Relaxed structures from a DFT study of Al at the coincidence interface of Mo(110) with Ta-terminated WC-type TaN(0001)

They can include metastable forms and reference structures, such as a clean host or a free molecule. Learned potentials proposed many of the starting structures, and made any amorphous part.

A slab (AlMo90N42Ta56), relaxed in r2SCAN with the first 43 atoms held:
189
Lattice="0 7.7175 0 -13.6428 0 0 0 0 35.09" pbc="T T F"
N -2.921 0.584 13.675
N -5.828 1.098 13.682
N -8.746 1.564 13.696
N -11.68 2.104 13.707
N -0.978 2.755 13.675
N -3.889 3.339 13.678
N -6.8 3.826 13.684
N -9.723 4.302 13.704
N -12.662 4.89 13.697
N -1.952 5.534 13.675
N -4.857 6.083 13.681
N -7.773 6.551 13.688
N -10.701 7.053 13.709
N 0 7.683 13.682
Ta -1.297 1.133 15.141
Ta -12.984 3.204 15.148
Ta -2.275 3.939 15.149
Ta -0.32 6.031 15.143
Ta -11.999 0.39 15.154
Ta -4.219 1.757 15.163
Ta -7.124 2.152 15.162
Ta -10.029 2.562 15.171
Ta -5.192 4.478 15.163
Ta -8.088 4.849 15.164
Ta -11.01 5.319 15.166
Ta -3.247 6.723 15.158
Ta -6.16 7.177 15.162
Ta -9.056 7.554 15.168
Mo -5.319 0.777 17.499
Mo -13.533 0.854 17.535
Mo -8.064 0.914 17.482
Mo -10.793 0.975 17.549
Mo -6.231 3.389 17.485
Mo -0.805 3.413 17.541
Mo -8.98 3.528 17.492
Mo -4.416 5.9 17.528
Mo -7.147 6.01 17.481
Mo -9.89 6.125 17.516
Mo -2.626 0.784 17.587
Mo -3.522 3.332 17.566
Mo -11.696 3.512 17.573
Mo -12.614 6.034 17.56
Mo -1.721 5.962 17.573
Al -13.324 1.58 4.462
Ta -11.963 0.475 6.506
Ta -1.347 1.049 6.502
Ta -4.221 1.62 6.501
Ta -7.132 2.179 6.502
Ta -10.039 2.72 6.498
Ta -12.976 3.315 6.5
Ta -2.267 3.833 6.493
Ta -5.181 4.384 6.5
Ta -8.103 4.925 6.506
Ta -11.025 5.474 6.508
Ta -0.308 6.028 6.493
Ta -3.25 6.58 6.501
Ta -6.16 7.138 6.502
Ta -9.073 7.671 6.506
N -2.93 0.519 7.97
N -5.834 1.073 7.97
N -8.752 1.616 7.971
N -11.67 2.166 7.961
N -0.97 2.728 7.958
N -3.891 3.283 7.964
N -6.809 3.826 7.973
N -9.727 4.367 7.971
N -12.653 4.934 7.97
N -1.942 5.479 7.959
N -4.862 6.036 7.971
N -7.783 6.58 7.974
N -10.691 7.113 7.979
N -13.633 7.671 7.959
Ta -12.007 0.507 9.381
Ta -1.287 1.07 9.375
Ta -4.215 1.627 9.38
Ta -7.136 2.167 9.383
Ta -10.057 2.707 9.384
Ta -12.982 3.262 9.379
Ta -2.265 3.829 9.375
Ta -5.189 4.38 9.38
Ta -8.109 4.918 9.385
Ta -11.031 5.463 9.389
Ta -0.315 6.026 9.378
Ta -3.24 6.586 9.379
Ta -6.162 7.132 9.381
Ta -9.082 7.672 9.387
N -2.913 0.534 10.818
N -5.835 1.075 10.823
N -8.758 1.603 10.831
N -11.683 2.153 10.827
N -0.963 2.728 10.818
N -3.887 3.29 10.819
N -6.809 3.822 10.827
N -9.732 4.353 10.832
N -12.658 4.915 10.825
N -1.939 5.491 10.818
N -4.861 6.042 10.822
N -7.783 6.57 10.829
N -10.707 7.111 10.832
N -13.632 7.681 10.819
Ta -12.009 0.488 12.271
Ta -1.292 1.083 12.261
Ta -4.214 1.649 12.266
Ta -7.134 2.166 12.271
Ta -10.059 2.683 12.277
Ta -12.984 3.258 12.268
Ta -2.267 3.85 12.262
Ta -5.187 4.398 12.267
Ta -8.109 4.907 12.273
Ta -11.035 5.44 12.277
Ta -0.317 6.03 12.265
Ta -3.241 6.611 12.264
Ta -6.16 7.142 12.269
Ta -9.084 7.651 12.276
Mo -4.436 2.127 19.747
Mo -9.878 2.174 19.734
Mo -7.157 2.154 19.708
Mo -10.791 4.748 19.747
Mo -8.064 4.737 19.711
Mo -5.344 4.706 19.73
Mo -8.971 7.316 19.721
Mo -6.25 7.287 19.715
Mo -1.696 2.131 19.784
Mo -12.621 2.166 19.781
Mo -13.528 4.727 19.797
Mo -2.608 4.697 19.769
Mo -11.708 7.319 19.761
Mo -3.523 7.268 19.759
Mo -0.789 7.287 19.798
Mo -13.522 0.864 21.991
Mo -10.791 0.873 21.975
Mo -8.069 0.869 21.955
Mo -5.347 0.856 21.962
Mo -2.62 0.859 21.989
Mo -11.698 3.442 21.983
Mo -8.976 3.445 21.959
Mo -6.256 3.433 21.956
Mo -3.529 3.427 21.981
Mo -0.795 3.437 21.993
Mo -12.608 6.011 21.989
Mo -9.883 6.02 21.966
Mo -7.163 6.01 21.954
Mo -4.438 5.999 21.971
Mo -1.709 6.008 21.993
Mo -12.614 2.151 24.214
Mo -9.884 2.151 24.203
Mo -7.16 2.153 24.198
Mo -4.436 2.153 24.204
Mo -1.703 2.151 24.215
Mo -13.524 4.723 24.214
Mo -10.794 4.724 24.209
Mo -8.067 4.725 24.198
Mo -5.345 4.726 24.201
Mo -2.615 4.724 24.213
Mo -11.704 7.296 24.212
Mo -8.975 7.297 24.199
Mo -6.253 7.298 24.199
Mo -3.526 7.297 24.209
Mo -0.792 7.296 24.215
Mo -10.793 0.864 26.447
Mo -8.068 0.865 26.441
Mo -5.344 0.864 26.443
Mo -2.617 0.865 26.449
Mo -11.703 3.437 26.45
Mo -8.976 3.437 26.442
Mo -6.253 3.437 26.441
Mo -3.527 3.437 26.447
Mo -9.884 6.009 26.445
Mo -7.16 6.01 26.44
Mo -4.436 6.009 26.445
Mo -13.525 0.864 26.453
Mo -0.794 3.437 26.452
Mo -12.614 6.009 26.452
Mo -1.706 6.01 26.451
Mo -12.616 2.148 28.574
Mo -9.885 2.147 28.573
Mo -7.16 2.15 28.57
Mo -4.433 2.156 28.573
Mo -1.704 2.155 28.575
Mo -13.527 4.723 28.575
Mo -10.794 4.719 28.573
Mo -8.068 4.721 28.57
Mo -5.342 4.728 28.572
Mo -2.614 4.728 28.574
Mo -11.705 7.292 28.574
Mo -8.976 7.292 28.572
Mo -6.251 7.298 28.57
Mo -3.524 7.301 28.574
Mo -0.794 7.298 28.575

A slab (AlMo89N42Ta56), relaxed in r2SCAN with the first 43 atoms held:
188
Lattice="0 7.7175 0 -13.6428 0 0 0 0 35.09" pbc="T T F"
N -2.921 0.584 13.675
N -5.828 1.098 13.682
N -8.746 1.564 13.696
N -11.68 2.104 13.707
N -0.978 2.755 13.675
N -3.889 3.339 13.678
N -6.8 3.826 13.684
N -9.723 4.302 13.704
N -12.662 4.89 13.697
N -1.952 5.534 13.675
N -4.857 6.083 13.681
N -7.773 6.551 13.688
N -10.701 7.053 13.709
N 0 7.683 13.682
Ta -1.297 1.133 15.141
Ta -12.984 3.204 15.148
Ta -2.275 3.939 15.149
Ta -0.32 6.031 15.143
Ta -11.999 0.39 15.154
Ta -4.219 1.757 15.163
Ta -7.124 2.152 15.162
Ta -10.029 2.562 15.171
Ta -5.192 4.478 15.163
Ta -8.088 4.849 15.164
Ta -11.01 5.319 15.166
Ta -3.247 6.723 15.158
Ta -6.16 7.177 15.162
Ta -9.056 7.554 15.168
Mo -5.319 0.777 17.499
Mo -13.533 0.854 17.535
Mo -8.064 0.914 17.482
Mo -10.793 0.975 17.549
Mo -6.231 3.389 17.485
Mo -0.805 3.413 17.541
Mo -8.98 3.528 17.492
Mo -4.416 5.9 17.528
Mo -7.147 6.01 17.481
Mo -9.89 6.125 17.516
Mo -2.626 0.784 17.587
Mo -3.522 3.332 17.566
Mo -11.696 3.512 17.573
Mo -12.614 6.034 17.56
Mo -1.721 5.962 17.573
Ta -12.003 0.514 6.506
Ta -1.284 1.071 6.501
Ta -4.21 1.624 6.5
Ta -7.134 2.17 6.505
Ta -10.056 2.718 6.508
Ta -12.978 3.272 6.505
Ta -2.26 3.829 6.5
Ta -5.185 4.379 6.502
Ta -8.108 4.925 6.506
Ta -11.029 5.474 6.507
Ta -0.309 6.03 6.503
Ta -3.235 6.586 6.5
Ta -6.16 7.134 6.503
Ta -9.082 7.68 6.507
N -2.911 0.523 7.968
N -5.835 1.071 7.971
N -8.758 1.614 7.976
N -11.68 2.165 7.975
N -0.961 2.725 7.97
N -3.886 3.28 7.968
N -6.809 3.824 7.972
N -9.732 4.368 7.977
N -12.655 4.924 7.974
N -1.936 5.484 7.968
N -4.86 6.035 7.969
N -7.784 6.577 7.974
N -10.706 7.125 7.976
N -13.629 7.683 7.971
Ta -12.007 0.506 9.383
Ta -1.288 1.07 9.376
Ta -4.213 1.625 9.377
Ta -7.136 2.166 9.381
Ta -10.059 2.708 9.386
Ta -12.982 3.266 9.381
Ta -2.263 3.829 9.376
Ta -5.187 4.379 9.378
Ta -8.111 4.918 9.383
Ta -11.033 5.465 9.385
Ta -0.314 6.027 9.379
Ta -3.238 6.587 9.376
Ta -6.162 7.132 9.379
Ta -9.085 7.671 9.385
N -2.913 0.534 10.819
N -5.835 1.074 10.823
N -8.758 1.602 10.832
N -11.682 2.153 10.831
N -0.964 2.729 10.821
N -3.887 3.29 10.819
N -6.809 3.822 10.825
N -9.733 4.354 10.833
N -12.657 4.916 10.827
N -1.939 5.491 10.819
N -4.861 6.042 10.821
N -7.783 6.57 10.829
N -10.707 7.11 10.833
N -13.632 7.681 10.823
Ta -12.009 0.488 12.272
Ta -1.292 1.083 12.262
Ta -4.215 1.648 12.265
Ta -7.134 2.166 12.27
Ta -10.059 2.683 12.277
Ta -12.984 3.258 12.269
Ta -2.267 3.85 12.262
Ta -5.188 4.398 12.267
Ta -8.109 4.907 12.272
Ta -11.034 5.44 12.276
Ta -0.317 6.03 12.265
Ta -3.241 6.611 12.264
Ta -6.161 7.142 12.268
Ta -9.084 7.651 12.275
Mo -4.438 2.129 19.743
Mo -9.88 2.173 19.737
Mo -7.157 2.154 19.708
Mo -10.792 4.749 19.747
Mo -8.065 4.737 19.714
Mo -5.342 4.708 19.732
Mo -8.969 7.316 19.718
Mo -6.25 7.288 19.715
Mo -1.694 2.131 19.785
Mo -12.622 2.168 19.779
Mo -13.528 4.728 19.798
Mo -2.607 4.697 19.77
Mo -11.708 7.32 19.763
Mo -3.521 7.271 19.761
Mo -0.787 7.287 19.796
Mo -13.522 0.865 21.997
Mo -10.786 0.876 21.969
Mo -8.069 0.87 21.954
Mo -5.347 0.858 21.961
Mo -2.624 0.858 21.983
Mo -11.697 3.443 21.984
Mo -8.973 3.447 21.958
Mo -6.255 3.434 21.955
Mo -3.526 3.428 21.983
Mo -0.794 3.438 21.997
Mo -12.609 6.011 21.993
Mo -9.885 6.022 21.97
Mo -7.162 6.012 21.953
Mo -4.44 5.999 21.969
Mo -1.709 6.009 21.994
Mo -12.609 2.147 24.212
Mo -9.892 2.15 24.211
Mo -7.157 2.154 24.195
Mo -4.433 2.16 24.204
Mo -1.7 2.158 24.217
Mo -13.523 4.725 24.202
Mo -10.792 4.721 24.206
Mo -8.067 4.725 24.197
Mo -5.342 4.73 24.199
Mo -2.615 4.731 24.211
Mo -11.704 7.294 24.215
Mo -8.975 7.295 24.199
Mo -6.253 7.301 24.196
Mo -3.516 7.303 24.217
Mo -0.796 7.305 24.213
Mo -10.793 0.857 26.445
Mo -8.07 0.868 26.437
Mo -5.341 0.867 26.439
Mo -2.615 0.877 26.447
Mo -8.974 3.433 26.432
Mo -6.253 3.442 26.441
Mo -3.527 3.445 26.446
Mo -0.801 3.427 26.42
Mo -12.605 6.025 26.419
Mo -9.881 6.007 26.443
Mo -7.158 6.009 26.439
Mo -4.436 6.019 26.434
Mo -13.524 0.867 26.451
Mo -11.728 3.452 26.47
Mo -1.678 6.001 26.471
Mo -12.563 2.114 28.565
Mo -9.891 2.112 28.573
Mo -7.163 2.166 28.56
Mo -4.42 2.158 28.567
Mo -1.653 2.212 28.577
Mo -10.743 4.684 28.557
Mo -8.068 4.722 28.573
Mo -5.339 4.733 28.574
Mo -2.663 4.769 28.558
Mo -11.751 7.241 28.576
Mo -8.986 7.296 28.565
Mo -6.245 7.29 28.56
Mo -3.514 7.342 28.575
Mo -0.844 7.339 28.566
Al -13.525 4.727 28.721

A slab (AlMo89N42Ta56), relaxed in r2SCAN with the first 43 atoms held:
188
Lattice="0 7.7175 0 -13.6428 0 0 0 0 35.09" pbc="T T F"
N -2.921 0.584 13.675
N -5.828 1.098 13.682
N -8.746 1.564 13.696
N -11.68 2.104 13.707
N -0.978 2.755 13.675
N -3.889 3.339 13.678
N -6.8 3.826 13.684
N -9.723 4.302 13.704
N -12.662 4.89 13.697
N -1.952 5.534 13.675
N -4.857 6.083 13.681
N -7.773 6.551 13.688
N -10.701 7.053 13.709
N 0 7.683 13.682
Ta -1.297 1.133 15.141
Ta -12.984 3.204 15.148
Ta -2.275 3.939 15.149
Ta -0.32 6.031 15.143
Ta -11.999 0.39 15.154
Ta -4.219 1.757 15.163
Ta -7.124 2.152 15.162
Ta -10.029 2.562 15.171
Ta -5.192 4.478 15.163
Ta -8.088 4.849 15.164
Ta -11.01 5.319 15.166
Ta -3.247 6.723 15.158
Ta -6.16 7.177 15.162
Ta -9.056 7.554 15.168
Mo -5.319 0.777 17.499
Mo -13.533 0.854 17.535
Mo -8.064 0.914 17.482
Mo -10.793 0.975 17.549
Mo -6.231 3.389 17.485
Mo -0.805 3.413 17.541
Mo -8.98 3.528 17.492
Mo -4.416 5.9 17.528
Mo -7.147 6.01 17.481
Mo -9.89 6.125 17.516
Mo -2.626 0.784 17.587
Mo -3.522 3.332 17.566
Mo -11.696 3.512 17.573
Mo -12.614 6.034 17.56
Mo -1.721 5.962 17.573
Al -12.352 6.543 4.463
Ta -12.002 0.558 6.502
Ta -1.291 1.075 6.494
Ta -4.206 1.628 6.499
Ta -7.129 2.171 6.505
Ta -10.052 2.718 6.509
Ta -12.976 3.27 6.495
Ta -2.275 3.823 6.501
Ta -5.185 4.383 6.5
Ta -8.1 4.916 6.505
Ta -10.99 5.436 6.506
Ta -0.372 6.009 6.504
Ta -3.246 6.581 6.501
Ta -6.158 7.143 6.501
Ta -9.066 7.682 6.497
N -2.916 0.527 7.964
N -5.834 1.072 7.972
N -8.753 1.613 7.971
N -11.679 2.175 7.971
N -0.966 2.721 7.96
N -3.888 3.281 7.971
N -6.809 3.826 7.973
N -9.717 4.357 7.978
N -12.658 4.913 7.961
N -1.955 5.479 7.971
N -4.859 6.036 7.969
N -7.778 6.58 7.97
N -10.696 7.126 7.962
N -13.638 7.686 7.96
Ta -12.007 0.503 9.381
Ta -1.29 1.069 9.376
Ta -4.214 1.626 9.379
Ta -7.135 2.166 9.384
Ta -10.057 2.707 9.389
Ta -12.983 3.266 9.381
Ta -2.265 3.828 9.379
Ta -5.188 4.38 9.38
Ta -8.108 4.919 9.386
Ta -11.033 5.466 9.383
Ta -0.312 6.027 9.377
Ta -3.24 6.589 9.379
Ta -6.162 7.133 9.381
Ta -9.083 7.67 9.383
N -2.914 0.534 10.819
N -5.835 1.074 10.824
N -8.758 1.601 10.831
N -11.683 2.152 10.829
N -0.964 2.728 10.819
N -3.888 3.29 10.82
N -6.808 3.822 10.826
N -9.733 4.355 10.832
N -12.658 4.917 10.823
N -1.939 5.492 10.819
N -4.861 6.043 10.822
N -7.783 6.571 10.829
N -10.708 7.11 10.829
N -13.631 7.68 10.82
Ta -12.009 0.488 12.271
Ta -1.292 1.083 12.261
Ta -4.215 1.649 12.266
Ta -7.134 2.166 12.271
Ta -10.059 2.683 12.277
Ta -12.984 3.258 12.268
Ta -2.267 3.85 12.263
Ta -5.188 4.398 12.268
Ta -8.109 4.907 12.273
Ta -11.035 5.44 12.275
Ta -0.317 6.03 12.264
Ta -3.241 6.611 12.264
Ta -6.161 7.142 12.269
Ta -9.084 7.651 12.275
Mo -4.436 2.129 19.744
Mo -9.881 2.174 19.736
Mo -7.158 2.155 19.707
Mo -10.792 4.749 19.747
Mo -8.066 4.738 19.711
Mo -5.342 4.708 19.73
Mo -8.971 7.317 19.718
Mo -6.249 7.288 19.713
Mo -1.694 2.132 19.786
Mo -12.623 2.168 19.78
Mo -13.529 4.729 19.798
Mo -2.608 4.699 19.771
Mo -11.709 7.32 19.762
Mo -3.521 7.271 19.762
Mo -0.787 7.288 19.798
Mo -8.068 0.872 21.949
Mo -13.522 0.867 21.998
Mo -10.79 0.878 21.968
Mo -5.348 0.859 21.957
Mo -2.62 0.859 21.983
Mo -11.701 3.447 21.981
Mo -8.976 3.449 21.958
Mo -6.254 3.436 21.953
Mo -3.524 3.426 21.983
Mo -0.793 3.44 21.997
Mo -12.61 6.012 21.993
Mo -9.888 6.026 21.967
Mo -7.164 6.013 21.951
Mo -4.437 6.001 21.971
Mo -1.705 6.008 21.991
Mo -12.611 2.153 24.214
Mo -9.889 2.153 24.193
Mo -7.159 2.156 24.188
Mo -4.434 2.156 24.203
Mo -1.696 2.165 24.225
Mo -13.524 4.726 24.224
Mo -10.792 4.726 24.207
Mo -8.067 4.728 24.189
Mo -5.344 4.728 24.193
Mo -2.616 4.728 24.213
Mo -11.711 7.289 24.221
Mo -8.976 7.301 24.196
Mo -6.253 7.3 24.19
Mo -3.52 7.302 24.201
Mo -0.795 7.3 24.215
Mo -13.525 0.868 26.45
Mo -10.796 0.863 26.438
Mo -8.066 0.872 26.429
Mo -5.346 0.866 26.432
Mo -2.613 0.874 26.441
Mo -8.975 3.434 26.419
Mo -6.254 3.446 26.438
Mo -3.525 3.444 26.448
Mo -11.721 3.457 26.449
Mo -9.885 6.011 26.444
Mo -7.159 6.009 26.437
Mo -4.436 6.021 26.423
Mo -0.788 3.442 26.459
Mo -12.618 6.013 26.458
Mo -1.686 5.998 26.452
Mo -12.591 2.123 28.534
Mo -1.702 2.099 28.533
Mo -10.715 4.72 28.542
Mo -2.692 4.738 28.544
Mo -0.817 7.331 28.537
Mo -11.703 7.357 28.531
Mo -4.446 2.128 28.557
Mo -9.884 2.164 28.559
Mo -7.167 2.189 28.558
Mo -8.103 4.735 28.568
Mo -5.306 4.725 28.568
Mo -8.962 7.331 28.555
Mo -6.243 7.272 28.559
Mo -3.521 7.294 28.561
